Relaxed structures: Nb10Si6C

One point defect at a time was put into Nb10Si6C: Si-on-Nb antisite (site 1 of 3); Nb vacancy (site 2 of 3); Nb vacancy (site 3 of 3). The perfect cell has 34 atoms. Its lattice was held, and the atoms relaxed.

Nb10Si6C (P-31m), relaxed in r2SCAN+D3(BJ):
{"group": "P-31m", "cell": {"a": 7.532, "c": 5.217}, "sites": [["C", "1a", 0, 0, 0], ["Nb", "2c", "1/3", "2/3", 0], ["Nb", "2d", "1/3", "2/3", 0.5], ["Nb", "6k", 0, 0.2412, 0.2452], ["Si", "6k", 0, 0.3998, 0.7414]]}

A neutral Si-on-Nb antisite (site 1 of 3) in Nb10Si6C (P-31m), 34-atom cell, relaxed in r2SCAN:
{"group": "P312", "cell": {"a": 7.566, "c": 10.496}, "sites": [["C", "1a", 0, 0, 0], ["C", "1b", 0, 0, 0.5], ["Nb", "1d", "1/3", "2/3", 0.5], ["Nb", "1e", "2/3", "1/3", 0], ["Nb", "1f", "2/3", "1/3", 0.5], ["Nb", "2h", "1/3", "2/3", 0.2365], ["Nb", "2i", "2/3", "1/3", 0.2507], ["Nb", "6l", 0.0003, 0.2403, 0.1217], ["Nb", "6l", 0.2423, 0.0022, 0.6225], ["Si", "1c", "1/3", "2/3", 0], ["Si", "6l", 0.003, 0.4019, 0.3691], ["Si", "6l", 0.399, 0.001, 0.8742]]}

A neutral Si-on-Nb antisite (site 1 of 3) in Nb10Si6C (P-31m), 34-atom cell, relaxed in PBEsol:
{"group": "P312", "cell": {"a": 7.525, "c": 10.432}, "sites": [["C", "1a", 0, 0, 0], ["C", "1b", 0, 0, 0.5], ["Nb", "1d", "1/3", "2/3", 0.5], ["Nb", "1e", "2/3", "1/3", 0], ["Nb", "1f", "2/3", "1/3", 0.5], ["Nb", "2h", "1/3", "2/3", 0.2372], ["Nb", "2i", "2/3", "1/3", 0.2507], ["Nb", "6l", 0.0002, 0.2398, 0.1217], ["Nb", "6l", 0.2419, 0.002, 0.6223], ["Si", "1c", "1/3", "2/3", 0], ["Si", "6l", 0.0029, 0.4017, 0.3696], ["Si", "6l", 0.3989, 0.0012, 0.8741]]}

A neutral Si-on-Nb antisite (site 1 of 3) in Nb10Si6C (P-31m), 34-atom cell, relaxed in r2SCAN+D3(BJ):
{"group": "P312", "cell": {"a": 7.532, "c": 10.435}, "sites": [["C", "1a", 0, 0, 0], ["C", "1b", 0, 0, 0.5], ["Nb", "1d", "1/3", "2/3", 0.5], ["Nb", "1e", "2/3", "1/3", 0], ["Nb", "1f", "2/3", "1/3", 0.5], ["Nb", "2h", "1/3", "2/3", 0.2369], ["Nb", "2i", "2/3", "1/3", 0.2506], ["Nb", "6l", 0.0003, 0.2403, 0.122], ["Nb", "6l", 0.2425, 0.0021, 0.6229], ["Si", "1c", "1/3", "2/3", 0], ["Si", "6l", 0.0029, 0.4019, 0.3692], ["Si", "6l", 0.399, 0.0006, 0.8746]]}

A neutral Nb vacancy (site 2 of 3) in Nb10Si6C (P-31m), 34-atom cell, relaxed in r2SCAN:
{"group": "P312", "cell": {"a": 7.566, "c": 10.496}, "sites": [["C", "2g", 0, 0, 0.2524], ["Nb", "1d", "1/3", "2/3", 0.5], ["Nb", "1e", "2/3", "1/3", 0], ["Nb", "1f", "2/3", "1/3", 0.5], ["Nb", "2h", "1/3", "2/3", 0.2382], ["Nb", "2i", "2/3", "1/3", 0.2499], ["Nb", "6l", 0.2415, 0.0025, 0.8687], ["Nb", "6l", 0.2424, 0.0021, 0.3744], ["Si", "6l", 0.0025, 0.4022, 0.6226], ["Si", "6l", 0.0088, 0.4076, 0.1131]]}

A neutral Nb vacancy (site 2 of 3) in Nb10Si6C (P-31m), 34-atom cell, relaxed in PBEsol:
{"group": "P312", "cell": {"a": 7.525, "c": 10.432}, "sites": [["C", "2g", 0, 0, 0.2526], ["Nb", "1d", "1/3", "2/3", 0.5], ["Nb", "1e", "2/3", "1/3", 0], ["Nb", "1f", "2/3", "1/3", 0.5], ["Nb", "2h", "1/3", "2/3", 0.2385], ["Nb", "2i", "2/3", "1/3", 0.2496], ["Nb", "6l", 0.2412, 0.003, 0.8686], ["Nb", "6l", 0.2421, 0.0019, 0.3741], ["Si", "6l", 0.0024, 0.402, 0.6231], ["Si", "6l", 0.0095, 0.4078, 0.1127]]}

A neutral Nb vacancy (site 2 of 3) in Nb10Si6C (P-31m), 34-atom cell, relaxed in r2SCAN+D3(BJ):
{"group": "P312", "cell": {"a": 7.532, "c": 10.435}, "sites": [["C", "2g", 0, 0, 0.2525], ["Nb", "1d", "1/3", "2/3", 0.5], ["Nb", "1e", "2/3", "1/3", 0], ["Nb", "1f", "2/3", "1/3", 0.5], ["Nb", "2h", "1/3", "2/3", 0.238], ["Nb", "2i", "2/3", "1/3", 0.2497], ["Nb", "6l", 0.2416, 0.0026, 0.8692], ["Nb", "6l", 0.2427, 0.0021, 0.3748], ["Si", "6l", 0.0025, 0.4023, 0.6228], ["Si", "6l", 0.0093, 0.408, 0.1126]]}

A neutral Nb vacancy (site 3 of 3) in Nb10Si6C (P-31m), 34-atom cell, relaxed in r2SCAN (doubtful: the result may have an error that comes from the set-up or the analysis):
33
Lattice="7.5658 0 0 -3.7829 6.5522 0 0 0 10.4962" pbc="T T T"
Si 4.472 0 1.333
Nb 6.653 1.542 1.259
Si 1.536 2.514 1.348
Si -2.247 4.038 1.348
Nb 2.87 5.011 1.259
Nb 3.795 2.193 2.622
Nb 0.012 4.36 2.622
Si 3.017 0 3.905
Si -1.502 2.612 3.882
Si 2.281 3.941 3.882
Nb 5.766 0 3.951
Nb 0.934 1.6 4.014
Nb -2.848 4.952 4.014
Nb 3.799 2.192 5.248
Nb 0.016 4.36 5.248
C 0.004 0 5.262
Nb 1.845 0 6.528
Nb -0.904 1.574 6.542
Nb 2.879 4.978 6.542
Si 4.543 0 6.591
Si 1.516 2.62 6.619
Si -2.267 3.932 6.619
Nb 3.778 2.183 7.863
Nb -0.005 4.37 7.863
Si 2.986 0 9.143
Si -1.512 2.622 9.129
Si 2.271 3.93 9.129
Nb 5.674 0 9.174
Nb 0.9 1.548 9.253
Nb -2.883 5.004 9.253
C 7.487 0 10.465
Nb 3.811 2.209 10.494
Nb 0.028 4.344 10.494

A neutral Nb vacancy (site 3 of 3) in Nb10Si6C (P-31m), 34-atom cell, relaxed in PBEsol (doubtful: the result may have an error that comes from the set-up or the analysis):
33
Lattice="7.5248 0 0 -3.7624 6.5167 0 0 0 10.4323" pbc="T T T"
Nb 3.79 2.202 -0.001
Nb 0.028 4.315 -0.001
Si 4.437 0 1.322
Nb 6.608 1.532 1.251
Si 1.525 2.482 1.333
Si -2.238 4.035 1.333
Nb 2.845 4.985 1.251
Nb 3.782 2.191 2.604
Nb 0.019 4.325 2.604
Si 3.001 0 3.863
Nb 5.734 0 3.93
Si -1.491 2.596 3.866
Si 2.271 3.92 3.866
Nb 0.926 1.589 3.989
Nb -2.836 4.928 3.989
C 0.005 0 5.228
Nb 3.777 2.177 5.215
Nb 0.015 4.34 5.215
Nb 1.83 0 6.488
Nb -0.897 1.564 6.498
Nb 2.865 4.953 6.498
Si 4.522 0 6.552
Si 1.507 2.604 6.572
Si -2.255 3.912 6.572
Nb 3.758 2.17 7.817
Nb -0.004 4.346 7.817
Si 2.974 0 9.108
Nb 5.649 0 9.124
Si -1.503 2.606 9.079
Si 2.26 3.911 9.079
Nb 0.892 1.537 9.191
Nb -2.87 4.98 9.191
C 7.461 0 10.414

A neutral Nb vacancy (site 3 of 3) in Nb10Si6C (P-31m), 34-atom cell, relaxed in r2SCAN+D3(BJ) (doubtful: the result may have an error that comes from the set-up or the analysis):
33
Lattice="7.5324 0 0 -3.7662 6.5232 0 0 0 10.4349" pbc="T T T"
Nb 3.794 2.202 -0.001
Nb 0.028 4.321 -0.001
Si 4.445 0 1.321
Nb 6.621 1.536 1.26
Si 1.528 2.495 1.341
Si -2.238 4.029 1.341
Nb 2.855 4.987 1.26
Nb 3.781 2.185 2.605
Nb 0.014 4.338 2.605
Si 3.002 0 3.873
Nb 5.736 0 3.924
Si -1.496 2.601 3.863
Si 2.271 3.923 3.863
Nb 0.929 1.592 3.982
Nb -2.837 4.932 3.982
C 0.005 0 5.23
Nb 3.781 2.181 5.217
Nb 0.015 4.343 5.217
Nb 1.837 0 6.495
Si 4.525 0 6.55
Nb -0.899 1.567 6.506
Nb 2.867 4.956 6.506
Si 1.509 2.61 6.579
Si -2.257 3.914 6.579
Nb 3.762 2.171 7.817
Nb -0.005 4.352 7.817
Si 2.976 0 9.102
Nb 5.65 0 9.12
Si -1.505 2.61 9.076
Si 2.262 3.913 9.076
Nb 0.899 1.542 9.195
Nb -2.868 4.981 9.195
C 7.459 0 10.409
